Relaxed structures from a DFT study of interstitial C near the interface of SiO2 on 4H-SiC(1-100)

They can include metastable forms and reference structures, such as a clean host or a free molecule. Learned potentials proposed many of the starting structures, and made any amorphous part.

A periodic cell (C81H4O69Si112, charge +1, net moment 1 μB), relaxed in r2SCAN:
266
Lattice="12.3112 0 0 0 10.0772 0 -0.1149 0.7693 25.09" pbc="T T T"
C 4.586 7.189 0.141
Si 7.611 5.161 0.177
Si 4.513 5.277 0.162
C 7.747 7.065 0.184
C 1.468 7.173 0.222
H 3.012 10.023 0.155
Si 10.73 5.136 0.343
Si 1.461 5.282 0.291
C 10.726 7.029 0.37
C 6.057 4.574 1.04
Si 6.144 7.77 1.031
Si 12.273 2.643 1.139
Si 6.073 2.69 1.119
Si 3.007 2.778 1.104
C 9.133 4.535 1.123
Si 3.033 7.757 1.11
C 6.143 9.652 1.141
Si 9.16 2.691 1.211
C 12.282 4.528 1.161
C 3.015 4.671 1.169
Si 9.191 7.754 1.183
Si 12.263 7.752 1.173
C 3.019 9.625 1.18
C 9.165 9.649 1.164
C 12.209 9.63 1.177
Si 1.474 0.19 2.019
Si 4.569 0.2 2
C 1.506 2.082 2.013
C 4.529 2.098 1.99
Si 7.637 0.186 2.072
Si 10.696 0.18 2.075
C 7.606 2.082 2.054
C 10.719 2.075 2.056
C 6.122 7.114 2.836
Si 3.018 5.246 2.929
Si 6.083 5.215 2.858
Si 9.152 5.207 2.903
Si 12.257 5.195 2.932
C 3.026 7.134 2.903
C 9.176 7.104 2.937
C 12.258 7.096 2.935
Si 1.485 2.702 3.794
Si 4.542 2.707 3.779
Si 7.616 2.703 3.811
Si 10.71 2.699 3.814
C 1.484 4.591 3.828
C 4.557 4.597 3.792
C 7.612 4.591 3.792
C 10.698 4.586 3.804
Si 1.485 7.743 3.805
Si 4.575 7.749 3.761
Si 7.631 7.732 3.797
Si 10.715 7.727 3.818
C 1.47 9.631 3.802
C 4.567 9.637 3.786
C 7.633 9.619 3.834
C 10.701 9.616 3.836
Si 3.019 0.181 4.67
Si 6.089 0.184 4.693
Si 9.166 0.178 4.713
Si 12.246 0.18 4.691
C 3.015 2.076 4.683
C 6.077 2.078 4.684
C 9.163 2.075 4.696
C 12.252 2.077 4.691
Si 1.47 5.221 5.596
Si 4.553 5.224 5.565
Si 7.617 5.223 5.572
Si 10.697 5.219 5.578
C 1.476 7.116 5.593
C 4.564 7.12 5.557
C 7.625 7.114 5.583
C 10.703 7.11 5.596
Si 3.007 2.703 6.45
Si 6.079 2.702 6.45
Si 9.159 2.702 6.461
Si 12.238 2.702 6.459
C 3.016 4.592 6.482
C 6.078 4.59 6.462
C 9.162 4.592 6.47
C 12.23 4.59 6.482
Si 3.025 7.737 6.457
Si 6.09 7.741 6.465
Si 9.164 7.737 6.477
Si 12.238 7.736 6.475
C 3.014 9.625 6.453
C 6.087 9.629 6.477
C 9.164 9.625 6.492
C 12.237 9.625 6.468
C 1.465 2.073 7.341
C 4.54 2.077 7.333
C 7.618 2.077 7.344
Si 1.468 10.256 7.32
Si 4.543 10.259 7.34
C 10.698 2.082 7.354
Si 7.625 10.261 7.364
Si 10.704 10.261 7.358
Si 6.075 5.223 8.229
Si 9.157 5.226 8.248
C 6.092 7.116 8.25
Si 3.013 5.218 8.263
Si 12.217 5.218 8.258
C 3.023 7.112 8.251
C 9.161 7.118 8.265
C 12.227 7.111 8.265
Si 1.449 2.698 9.103
Si 4.54 2.71 9.087
Si 7.611 2.705 9.107
Si 10.68 2.715 9.123
C 1.447 4.579 9.131
C 7.608 4.593 9.096
Si 1.47 7.727 9.11
Si 4.566 7.724 9.148
C 1.458 9.621 9.093
C 4.538 9.61 9.128
C 4.559 4.599 9.174
C 10.679 4.604 9.194
Si 7.625 7.745 9.152
Si 10.689 7.732 9.168
C 7.626 9.632 9.15
C 10.703 9.621 9.15
Si 2.989 10.252 9.944
C 3.005 2.058 9.957
C 6.055 2.067 9.959
C 9.147 2.076 9.999
C 12.213 2.086 10.003
Si 6.069 10.261 9.998
Si 9.173 10.27 10.031
Si 12.245 10.275 9.97
Si 7.601 5.235 10.842
Si 1.442 5.195 10.899
C 1.475 7.086 10.882
C 7.63 7.136 10.945
Si 4.588 5.207 10.993
Si 10.685 5.239 11.008
C 4.579 7.13 10.965
C 10.696 7.151 10.999
Si 2.988 2.643 11.716
Si 6.034 2.679 11.703
Si 9.158 2.68 11.767
Si 12.201 2.668 11.8
C 2.966 4.537 11.768
C 9.081 4.561 11.774
Si -0.014 7.738 11.787
Si 2.987 7.702 11.778
C 0.114 9.642 11.834
C 2.804 9.634 11.805
C 6.037 9.674 11.777
C 9.211 9.683 11.825
C 6.163 4.551 11.861
C 12.238 4.579 11.917
Si 6.117 7.797 11.856
Si 9.144 7.806 11.872
C 1.455 10.297 12.052
C 1.442 1.666 12.364
C 7.566 2.113 12.609
C 4.502 2.102 12.671
C 10.683 2.064 12.683
Si 4.464 10.293 12.668
Si 7.602 10.329 12.664
Si 10.78 10.28 12.772
O 8.665 4.953 13.148
O 3.128 6.929 13.233
O -0.021 7.062 13.283
Si 7.126 4.451 13.534
Si 2.951 5.318 13.452
O 6.363 7.499 13.486
O 8.957 7.569 13.507
Si 0.064 5.46 13.612
H 10.669 2.495 13.694
O 7.293 2.831 13.861
H 4.451 9.756 14.044
O 1.534 5.096 14.188
O 7.587 9.734 14.179
Si 1.443 1.45 14.261
Si 4.12 2.86 14.317
O 4.073 4.502 14.288
Si 7.649 8.106 14.344
O 10.927 9.743 14.316
O 1.791 9.965 14.552
O 2.593 2.437 14.745
O 11.379 5.141 14.839
O 6.558 5.06 14.882
O 4.946 2.379 15.596
O 2.934 7.825 15.776
O 7.693 7.858 15.935
Si 1.84 9.022 15.892
Si 11.259 9.395 15.885
O 0.307 8.492 16.042
Si 11.48 4.741 16.413
O 11.101 3.166 16.492
Si 6.281 5.243 16.468
O 5.264 6.515 16.553
O 10.001 8.727 16.609
O 11.625 0.672 16.668
Si 4.131 7.604 16.885
O 0.667 4.937 17.038
O 7.774 5.302 17.008
O 2.344 10.051 17.049
Si 4.514 2.949 17.067
O 3.159 3.84 17.095
O 4.758 9.105 17.149
O 10.408 5.557 17.287
Si 8.547 8.387 17.25
Si 11.804 2.055 17.434
O 5.677 4.021 17.363
O 1.057 2.431 17.614
Si 1.704 3.915 17.779
Si 3.751 10.19 17.876
O 4.342 1.617 17.977
Si 8.966 5.579 18.026
O 7.807 9.665 17.964
O 3.32 7.2 18.23
O 8.721 7.177 18.353
O 11.162 2.078 18.899
O 8.909 4.389 19.141
O 1.909 4.3 19.332
O 3.448 9.643 19.366
Si 8.048 10.216 19.509
Si 3.431 8.029 19.625
O 9.625 9.81 19.617
O 7.92 1.8 19.777
O 4.892 7.658 20.184
Si 8.605 3.257 20.303
O 11.728 8.161 20.306
Si 11.352 2.143 20.509
O 2.124 7.657 20.465
O 7.039 9.318 20.47
Si 10.707 9.369 20.734
Si 1.272 4.333 20.82
O 9.974 2.797 21.037
O 0.269 3.074 20.972
O 0.455 5.735 20.974
Si 0.644 7.346 21.034
Si 6.167 8.055 21.093
O 11.576 10.708 21.056
O 7.019 6.686 21.262
O 7.84 4.168 21.44
O 2.478 4.152 21.916
O 9.704 8.947 21.921
Si 7.854 5.629 22.174
O 9.296 6.397 22.378
O 0.611 7.872 22.55
O 5.511 8.349 22.537
Si 9.402 7.881 23.063
O 2.92 8.945 23.095
Si 2.743 4.504 23.472
Si 1.386 8.776 23.625
Si 4.458 8.924 23.599
O 4.088 5.418 23.743
O 7.324 5.446 23.708
O 0.745 10.289 23.668
O 4.929 10.496 23.726
O 7.617 0.891 23.84
O 10.465 0.864 23.871
O 1.446 5.407 23.883
O 8.015 8.231 23.886
H 10.678 5.48 24.028
O 10.669 8.135 24.048
Si 11.957 1.025 24.544
Si 6.142 1.116 24.535
O 2.847 3.255 24.548
Si 9.041 1.199 24.582
O 5.934 2.726 24.73
O 12.194 2.645 24.75
O 9.05 2.821 24.8

A periodic cell (C81H4O69Si112), relaxed in r2SCAN:
266
Lattice="12.3112 0 0 0 10.0772 0 -0.1149 0.7693 25.09" pbc="T T T"
C 4.591 7.192 0.14
Si 7.616 5.163 0.179
Si 4.517 5.28 0.162
C 7.753 7.067 0.183
C 1.473 7.175 0.221
H 3.016 10.026 0.154
Si 10.736 5.139 0.344
Si 1.466 5.284 0.292
C 10.732 7.031 0.369
C 6.061 4.577 1.039
Si 6.149 7.773 1.033
Si 12.278 2.645 1.139
Si 6.078 2.692 1.119
Si 3.012 2.781 1.103
C 9.138 4.538 1.123
Si 3.038 7.76 1.112
C 6.148 9.655 1.14
Si 9.165 2.693 1.21
C 12.288 4.531 1.161
C 3.02 4.674 1.168
Si 9.197 7.757 1.184
Si 12.268 7.755 1.175
C 3.024 9.628 1.179
C 12.215 9.633 1.176
C 9.171 9.651 1.163
Si 1.479 0.192 2.021
Si 4.573 0.202 2.002
C 1.511 2.084 2.011
C 4.534 2.101 1.987
Si 7.642 0.189 2.073
Si 10.702 0.183 2.077
C 7.611 2.085 2.05
C 10.724 2.077 2.054
C 6.127 7.117 2.835
Si 3.023 5.249 2.931
Si 6.088 5.218 2.86
Si 9.157 5.21 2.905
Si 12.262 5.198 2.934
C 3.03 7.137 2.902
C 9.181 7.107 2.936
C 12.264 7.099 2.934
Si 1.49 2.705 3.796
Si 4.546 2.71 3.78
Si 7.621 2.706 3.81
Si 10.716 2.702 3.815
C 1.489 4.594 3.827
C 4.561 4.601 3.79
C 7.617 4.594 3.789
C 10.704 4.589 3.803
Si 1.49 7.746 3.809
Si 7.636 7.735 3.799
Si 10.72 7.731 3.822
Si 4.579 7.752 3.765
C 1.475 9.634 3.801
C 4.571 9.64 3.784
C 7.638 9.623 3.83
C 10.706 9.62 3.834
Si 3.023 0.184 4.676
Si 6.094 0.187 4.694
Si 9.171 0.181 4.715
Si 12.251 0.183 4.697
C 3.02 2.08 4.681
C 6.082 2.081 4.679
C 9.167 2.078 4.691
C 12.257 2.08 4.689
Si 1.475 5.225 5.6
Si 4.557 5.227 5.568
Si 7.622 5.226 5.574
Si 10.703 5.223 5.582
C 1.48 7.12 5.593
C 4.567 7.124 5.555
C 7.63 7.118 5.58
C 10.709 7.114 5.595
Si 6.084 2.705 6.449
Si 3.011 2.705 6.453
Si 9.164 2.706 6.461
Si 12.243 2.705 6.462
C 3.02 4.596 6.48
C 6.083 4.594 6.458
C 9.166 4.596 6.467
C 12.235 4.594 6.481
Si 3.028 7.741 6.464
Si 6.095 7.745 6.467
Si 9.169 7.742 6.48
Si 12.244 7.741 6.482
C 3.017 9.63 6.453
C 6.092 9.633 6.472
C 9.169 9.63 6.487
C 12.242 9.63 6.469
C 1.469 2.078 7.338
C 4.547 2.081 7.325
C 7.623 2.081 7.337
C 10.7 2.086 7.348
Si 1.473 10.26 7.335
Si 4.548 10.262 7.344
Si 7.63 10.264 7.364
Si 10.709 10.265 7.364
Si 6.079 5.228 8.231
C 6.097 7.121 8.246
Si 3.016 5.223 8.269
Si 9.163 5.231 8.25
Si 12.223 5.223 8.265
C 3.026 7.116 8.252
C 9.166 7.122 8.262
C 12.233 7.116 8.267
Si 1.453 2.698 9.11
Si 4.543 2.712 9.085
Si 7.615 2.708 9.106
Si 10.685 2.717 9.123
C 1.452 4.584 9.132
C 7.613 4.597 9.091
Si 1.475 7.736 9.123
Si 4.569 7.733 9.15
C 1.462 9.625 9.101
C 4.544 9.617 9.119
C 7.632 9.636 9.145
C 10.707 9.627 9.144
C 4.564 4.603 9.169
C 10.683 4.609 9.191
Si 10.695 7.741 9.173
Si 7.63 7.751 9.151
C 3.016 2.063 9.945
C 6.063 2.07 9.95
C 9.149 2.079 9.991
C 12.21 2.091 9.992
Si 2.995 10.251 9.971
Si 6.073 10.263 9.996
Si 9.181 10.272 10.032
Si 12.248 10.274 10.002
Si 7.605 5.239 10.84
Si 1.448 5.203 10.907
C 1.479 7.097 10.893
C 7.635 7.14 10.939
Si 4.588 5.212 10.994
Si 10.693 5.245 11.013
C 4.583 7.135 10.96
C 10.701 7.157 10.999
Si 2.986 2.639 11.715
Si 6.035 2.676 11.698
Si 9.164 2.681 11.763
Si 12.21 2.663 11.804
C 2.972 4.54 11.765
C 9.084 4.564 11.767
Si 2.996 7.723 11.792
Si -0.013 7.76 11.802
Si 6.119 7.803 11.847
C 2.832 9.643 11.802
C 0.102 9.657 11.838
C 6.045 9.677 11.771
C 9.217 9.688 11.825
C 6.167 4.552 11.854
C 12.242 4.581 11.915
Si 9.149 7.815 11.869
C 1.469 10.351 12.039
C 1.446 1.676 12.295
C 7.57 2.114 12.601
C 4.513 2.101 12.652
C 10.68 2.071 12.673
Si 4.465 10.291 12.678
Si 7.608 10.329 12.658
Si 10.797 10.288 12.791
O 8.665 4.952 13.143
O 3.149 6.924 13.233
O -0.031 7.057 13.289
Si 7.125 4.449 13.526
Si 2.961 5.314 13.453
O 6.36 7.496 13.476
O 8.951 7.565 13.501
Si 0.07 5.454 13.612
H 10.679 2.505 13.68
O 7.296 2.831 13.855
H 4.522 9.776 14.058
O 1.541 5.112 14.192
O 7.585 9.731 14.175
Si 4.103 2.837 14.297
O 4.082 4.491 14.285
Si 7.643 8.104 14.335
O 10.858 9.746 14.342
Si 1.282 1.491 14.384
O 1.874 9.989 14.544
O 2.594 2.414 14.669
O 11.377 5.123 14.835
O 6.567 5.062 14.878
O 4.938 2.365 15.582
O 2.918 7.814 15.781
O 7.671 7.845 15.928
Si 1.849 9.048 15.853
Si 11.233 9.391 15.893
O 0.308 8.534 16.023
Si 11.454 4.716 16.405
O 11.045 3.153 16.511
Si 6.259 5.231 16.458
O 5.249 6.507 16.545
O 10 8.641 16.597
O 11.486 0.624 16.791
Si 4.116 7.596 16.876
Si 4.491 2.93 17.044
O 0.637 4.904 17.046
O 7.744 5.276 17.029
O 3.124 3.799 17.088
O 4.755 9.091 17.15
O 2.335 10.03 17.071
Si 8.541 8.36 17.237
O 10.384 5.549 17.273
Si 11.752 2.041 17.446
O 5.639 4.016 17.351
O 1.014 2.394 17.624
Si 1.671 3.872 17.773
Si 3.747 10.179 17.869
O 4.342 1.605 17.971
Si 8.951 5.564 18.023
O 7.819 9.652 17.955
O 3.325 7.187 18.237
O 8.693 7.159 18.358
O 11.139 2.136 18.93
O 8.912 4.382 19.152
O 1.885 4.263 19.33
O 3.468 9.638 19.372
Si 8.055 10.209 19.495
Si 3.441 8.026 19.62
O 9.631 9.81 19.616
O 7.924 1.792 19.775
O 4.897 7.645 20.191
Si 8.602 3.25 20.309
O 11.739 8.168 20.307
Si 11.34 2.157 20.532
O 2.137 7.66 20.472
O 7.046 9.314 20.464
Si 10.714 9.373 20.73
Si 1.266 4.328 20.822
O 0.253 3.083 21.021
O 0.462 5.74 20.97
Si 0.655 7.35 21.031
O 9.956 2.791 21.077
Si 6.172 8.055 21.09
O 11.575 10.715 21.059
O 7.025 6.688 21.268
O 7.829 4.165 21.442
O 2.481 4.158 21.914
O 9.712 8.942 21.917
Si 7.856 5.626 22.175
O 9.3 6.392 22.38
O 5.519 8.357 22.536
O 0.619 7.873 22.55
Si 9.408 7.878 23.06
O 2.926 8.949 23.097
Si 2.746 4.508 23.469
Si 1.391 8.777 23.625
Si 4.465 8.927 23.598
O 4.091 5.423 23.741
O 7.327 5.447 23.71
O 0.75 10.29 23.667
O 4.934 10.501 23.726
O 7.622 0.894 23.84
O 10.471 0.865 23.871
O 1.45 5.411 23.882
O 8.021 8.232 23.884
H 10.685 5.482 24.03
O 10.674 8.134 24.046
Si 11.963 1.027 24.544
Si 6.147 1.119 24.536
O 2.852 3.26 24.545
Si 9.047 1.201 24.583
O -0.112 2.647 24.749
O 5.939 2.729 24.728
O 9.056 2.824 24.798

A periodic cell (C81H4O69Si112, charge -1, net moment 1 μB), relaxed in r2SCAN:
266
Lattice="12.3112 0 0 0 10.0772 0 -0.1149 0.7693 25.09" pbc="T T T"
C 4.588 7.19 0.142
Si 7.613 5.161 0.181
Si 4.514 5.278 0.167
C 7.75 7.066 0.184
C 1.469 7.174 0.223
H 3.012 10.024 0.154
Si 10.731 5.136 0.347
Si 1.461 5.283 0.297
C 10.728 7.029 0.37
C 6.059 4.575 1.038
Si 6.146 7.771 1.038
Si 12.274 2.642 1.143
Si 6.075 2.689 1.123
Si 3.008 2.777 1.108
C 9.134 4.535 1.122
Si 3.035 7.758 1.118
C 6.146 9.653 1.14
Si 9.161 2.69 1.214
C 12.283 4.529 1.161
C 3.016 4.672 1.168
Si 9.193 7.754 1.188
Si 12.263 7.753 1.18
C 3.02 9.626 1.178
C 9.167 9.649 1.162
C 12.21 9.631 1.176
Si 1.476 0.189 2.026
Si 4.57 0.199 2.006
C 1.507 2.082 2.01
C 4.531 2.098 1.987
Si 7.639 0.186 2.077
Si 10.697 0.18 2.081
C 7.607 2.083 2.052
C 10.72 2.075 2.054
C 6.123 7.114 2.834
Si 3.019 5.246 2.936
Si 6.084 5.215 2.865
Si 9.152 5.207 2.91
Si 12.258 5.195 2.94
C 3.027 7.134 2.902
C 9.177 7.104 2.935
C 12.259 7.096 2.934
Si 1.486 2.701 3.802
Si 4.543 2.706 3.786
Si 7.617 2.701 3.817
Si 10.712 2.697 3.821
C 1.485 4.59 3.826
C 4.558 4.597 3.79
C 7.613 4.59 3.79
C 10.699 4.585 3.802
Si 1.486 7.743 3.816
Si 4.576 7.749 3.771
Si 7.632 7.732 3.805
Si 10.716 7.727 3.828
C 1.471 9.631 3.799
C 4.569 9.637 3.781
C 7.635 9.62 3.829
C 10.701 9.616 3.832
Si 3.022 0.179 4.68
Si 6.09 0.182 4.701
Si 9.167 0.176 4.722
Si 12.246 0.178 4.701
C 3.016 2.075 4.68
C 6.078 2.077 4.681
C 9.163 2.075 4.693
C 12.253 2.076 4.687
Si 1.471 5.22 5.607
Si 4.552 5.223 5.574
Si 7.618 5.223 5.581
Si 10.698 5.219 5.588
C 1.476 7.115 5.592
C 4.564 7.119 5.554
C 7.625 7.115 5.58
C 10.704 7.11 5.594
C 3.017 9.625 6.444
Si 3.005 2.697 6.461
Si 6.077 2.699 6.459
Si 9.162 2.7 6.471
Si 12.241 2.697 6.47
C 3.016 4.589 6.478
C 6.079 4.589 6.459
C 9.161 4.591 6.468
C 12.231 4.587 6.479
Si 3.024 7.738 6.471
Si 6.09 7.744 6.474
Si 9.165 7.741 6.486
Si 12.239 7.739 6.489
C 6.088 9.63 6.47
C 9.166 9.627 6.485
C 12.235 9.625 6.46
C 1.465 2.067 7.338
C 4.541 2.076 7.328
C 7.618 2.075 7.34
Si 1.469 10.243 7.334
C 10.698 2.083 7.35
Si 4.54 10.254 7.359
Si 7.626 10.256 7.37
Si 10.71 10.257 7.381
Si 6.072 5.226 8.236
C 3.027 7.103 8.249
C 6.09 7.118 8.247
Si 3.014 5.217 8.272
Si 9.16 5.23 8.256
Si 12.216 5.218 8.268
C 9.163 7.12 8.262
C 12.224 7.104 8.263
Si 1.448 2.69 9.12
Si 4.529 2.7 9.097
Si 7.611 2.7 9.115
Si 10.691 2.706 9.134
C 1.447 4.58 9.128
C 7.608 4.591 9.091
Si 1.471 7.726 9.116
C 1.461 9.583 9.058
C 4.523 9.624 9.12
C 7.628 9.633 9.147
C 10.726 9.638 9.145
C 4.561 4.594 9.168
C 10.677 4.601 9.189
Si 4.56 7.746 9.153
Si 7.626 7.75 9.151
Si 10.696 7.76 9.174
C 3.003 2.059 9.955
C 6.055 2.064 9.954
C 9.147 2.074 9.993
C 12.213 2.092 10.001
Si 2.915 10.242 10.029
Si 6.053 10.253 9.993
Si 9.195 10.264 10.026
Si 0.027 10.271 10.07
Si 7.599 5.233 10.841
Si 1.441 5.212 10.903
C 1.472 7.1 10.89
C 7.629 7.133 10.94
Si 4.582 5.213 10.99
Si 10.683 5.247 11.007
C 4.583 7.127 10.959
C 10.688 7.15 10.994
Si 2.953 2.649 11.716
Si 6.018 2.666 11.704
Si 9.166 2.671 11.765
Si 12.223 2.675 11.8
C 2.97 4.548 11.756
C 9.079 4.556 11.766
Si 2.997 7.734 11.791
Si -0.03 7.772 11.798
Si 6.111 7.801 11.844
C 0.04 9.629 11.837
C 2.863 9.614 11.799
C 6.04 9.672 11.774
C 9.204 9.684 11.823
C 1.444 10.39 11.79
C 6.159 4.545 11.854
C 12.228 4.591 11.907
Si 9.147 7.814 11.861
C 1.432 1.72 12.396
C 7.564 2.109 12.599
Si 7.601 10.324 12.647
C 4.49 2.094 12.658
C 10.687 2.062 12.671
Si 4.448 10.268 12.677
Si 10.799 10.267 12.773
O 8.658 4.952 13.143
O 3.138 6.915 13.235
O -0.032 7.053 13.287
Si 2.95 5.309 13.439
Si 7.119 4.442 13.517
O 6.362 7.492 13.478
O 8.957 7.565 13.501
Si 0.064 5.454 13.593
H 10.673 2.491 13.681
O 7.299 2.827 13.856
H 4.548 9.811 14.083
Si 1.418 1.452 14.244
O 1.53 5.083 14.181
O 7.585 9.732 14.173
Si 4.108 2.83 14.305
O 4.056 4.481 14.288
Si 7.647 8.107 14.324
O 10.853 9.795 14.366
O 1.839 9.941 14.482
O 2.635 2.364 14.807
O 11.382 5.128 14.836
O 6.556 5.053 14.874
O 4.994 2.411 15.582
O 2.922 7.808 15.773
Si 1.847 9.038 15.819
O 7.688 7.851 15.925
Si 11.245 9.405 15.891
O 0.311 8.526 16.019
Si 11.479 4.721 16.398
O 11.093 3.149 16.498
Si 6.272 5.232 16.452
O 5.262 6.509 16.55
O 10.015 8.669 16.621
O 11.546 0.627 16.797
Si 4.121 7.595 16.863
Si 4.517 2.949 17.04
O 0.658 4.915 17.048
O 7.767 5.282 17.004
O 2.346 10.045 17.012
O 3.157 3.833 17.114
O 4.759 9.091 17.14
Si 8.55 8.366 17.231
O 10.406 5.535 17.284
Si 11.792 2.046 17.449
O 5.665 4.03 17.377
O 1.047 2.409 17.648
Si 1.697 3.892 17.778
Si 3.744 10.19 17.832
O 4.348 1.611 17.949
Si 8.962 5.566 18.011
O 7.817 9.65 17.961
O 3.329 7.189 18.227
O 8.706 7.16 18.351
O 11.152 2.144 18.924
O 8.905 4.386 19.144
O 1.895 4.287 19.339
O 3.442 9.652 19.335
Si 8.053 10.213 19.496
Si 3.433 8.044 19.6
O 9.631 9.823 19.621
O 7.92 1.798 19.774
O 4.888 7.678 20.185
Si 8.599 3.257 20.301
O 11.739 8.179 20.308
Si 11.342 2.168 20.526
O 2.133 7.675 20.461
O 7.047 9.321 20.472
Si 10.714 9.384 20.734
Si 1.268 4.341 20.824
O 0.252 3.097 21.018
O 0.463 5.752 20.974
Si 0.656 7.362 21.029
O 11.576 0.65 21.059
O 9.955 2.799 21.066
Si 6.165 8.064 21.091
O 7.01 6.689 21.263
O 7.826 4.171 21.436
O 2.48 4.162 21.918
O 9.714 8.949 21.92
Si 7.849 5.633 22.171
O 9.293 6.402 22.366
O 0.621 7.881 22.548
O 5.513 8.355 22.538
Si 9.405 7.882 23.061
O 2.924 8.952 23.099
Si 2.743 4.511 23.476
Si 1.39 8.78 23.632
Si 4.462 8.926 23.605
O 4.089 5.424 23.743
O 7.327 5.451 23.706
O 0.746 10.292 23.668
O 4.934 10.499 23.724
O 7.62 0.893 23.839
O 10.467 0.865 23.871
O 1.446 5.414 23.883
O 8.017 8.23 23.881
H 10.677 5.485 24.03
O 10.672 8.131 24.045
Si 11.958 1.026 24.55
Si 6.146 1.117 24.54
O 2.848 3.259 24.546
Si 9.043 1.199 24.587
O 12.195 2.646 24.749
O 5.938 2.727 24.728
O 9.052 2.822 24.799
